Relaxed structures: ZnSe/ZnS0.75Se0.25 on ZnS0.5Se0.5(001)

Each layer is strained to the substrate's lattice, and an alloy is one quasirandom cell.

Bulk ZnS0.75Se0.25, strained in its (001) plane (12 S, 4 Se and 16 Zn atoms), relaxed in r2SCAN+rVV10:
32
Lattice="7.7909 0 0 0 7.7909 0 0 0 10.7026" pbc="T T T"
Zn 0.065 3.89 0.617
Zn 3.829 3.896 0.631
Zn 0.008 0.006 0.671
Zn 3.887 0 0.682
S 1.939 0.011 1.985
S 5.852 0.013 1.987
S 1.938 3.884 1.989
Se 5.851 3.884 1.991
Zn 1.945 1.944 3.309
Zn 1.89 5.846 3.257
Zn 5.906 5.905 3.341
Zn 5.846 1.888 3.393
S 0.032 1.939 4.663
S 3.864 1.938 4.659
S 0.034 5.852 4.667
Se 3.867 5.85 4.664
Zn 0.071 0.003 5.981
Zn 3.823 0.06 6.034
Zn 3.831 3.833 6.023
Zn 0.064 3.893 5.969
S 1.935 0.008 7.383
Se 5.855 0.009 7.37
S 1.935 3.887 7.381
Se 5.855 3.887 7.371
Zn 1.942 1.942 8.699
Zn 1.948 5.849 8.689
Zn 5.848 1.948 8.819
Zn 5.842 5.843 8.804
S 0.033 1.936 10.053
S 3.862 1.936 10.054
S 0.031 5.856 10.052
S 3.863 5.855 10.053

A superlattice of the two layers (18 S, 30 Se and 48 Zn atoms), relaxed in r2SCAN:
96
Lattice="7.7909 0 0 0 7.7909 0 0 0 33.489" pbc="T T T"
Zn 0.01 0.003 0.673
Zn 3.886 0.065 0.734
Zn 3.898 3.829 0.717
Zn 7.79 3.893 0.657
Se 5.859 0.012 2.146
Se 1.933 3.883 2.142
Se 5.859 3.883 2.143
Se 1.932 0.012 2.162
Zn 5.857 1.948 3.611
Zn 1.935 1.952 3.616
Zn 1.947 5.838 3.586
Zn 5.845 5.843 3.581
Se 3.897 1.949 5.048
Se -0.001 5.842 5.046
Se 3.897 5.841 5.038
Se 7.79 1.949 5.074
Zn 0 3.903 6.512
Zn 3.896 3.897 6.499
Zn 0 7.783 6.51
Zn 3.895 7.788 6.496
Se 1.951 3.897 7.957
Se 5.84 3.897 7.956
Se 1.951 7.789 7.957
Se 5.84 7.789 7.956
Zn 1.948 1.948 9.41
Zn 5.843 1.949 9.408
Zn 1.949 5.843 9.413
Zn 5.842 5.842 9.411
Se 3.897 1.951 10.861
Se 7.79 1.951 10.861
Se 3.897 5.84 10.862
Se 7.79 5.84 10.861
Zn 7.785 0 12.309
Zn 0 3.896 12.321
Zn 3.896 3.896 12.32
Zn 3.901 7.79 12.307
Se 1.949 7.787 13.745
Se 1.949 3.899 13.771
Se 5.842 3.898 13.773
Se 5.842 7.789 13.767
Zn 1.952 1.934 15.199
Zn 5.838 1.947 15.22
Zn 5.843 5.844 15.229
Zn 1.948 5.856 15.215
Se 0.008 1.932 16.645
Se 3.887 1.932 16.666
Se 0.006 5.858 16.67
Se 3.889 5.859 16.673
Zn 7.786 0.013 18.136
Zn 0.055 3.882 18.076
Zn 3.838 3.894 18.092
Zn 3.9 0.002 18.153
S 1.938 0.014 19.439
S 1.937 3.881 19.441
S 5.853 0.015 19.467
Se 5.852 3.882 19.462
Zn 1.89 5.845 20.714
Zn 1.944 1.946 20.772
Zn 5.906 5.902 20.814
Zn 5.846 1.892 20.87
S 0.034 1.941 22.133
S 3.862 1.94 22.129
Se 3.864 5.849 22.129
S 0.037 5.851 22.133
Zn 0.07 0.002 23.448
Zn 0.063 3.894 23.441
Zn 3.824 0.059 23.502
Zn 3.832 3.835 23.494
S 1.934 0.009 24.85
Se 5.854 0.007 24.841
S 1.935 3.887 24.85
Se 5.855 3.89 24.843
Zn 1.941 1.942 26.17
Zn 1.947 5.85 26.154
Zn 5.849 1.947 26.29
Zn 5.843 5.844 26.282
S 0.035 1.936 27.527
S 3.86 1.936 27.524
S 0.036 5.855 27.525
S 3.858 5.855 27.524
Zn 0.017 0.006 28.85
Zn 0.072 3.891 28.798
Zn 3.821 3.896 28.805
Zn 3.878 0 28.858
S 5.85 0.012 30.146
S 1.941 0.011 30.181
S 1.94 3.884 30.184
Se 5.849 3.885 30.152
Zn 1.945 1.944 31.512
Zn 5.845 1.888 31.544
Zn 1.893 5.846 31.461
Zn 5.902 5.905 31.494
S 0.007 1.938 32.841
S 3.888 1.937 32.839
S 0.009 5.853 32.845
Se 3.889 5.852 32.853
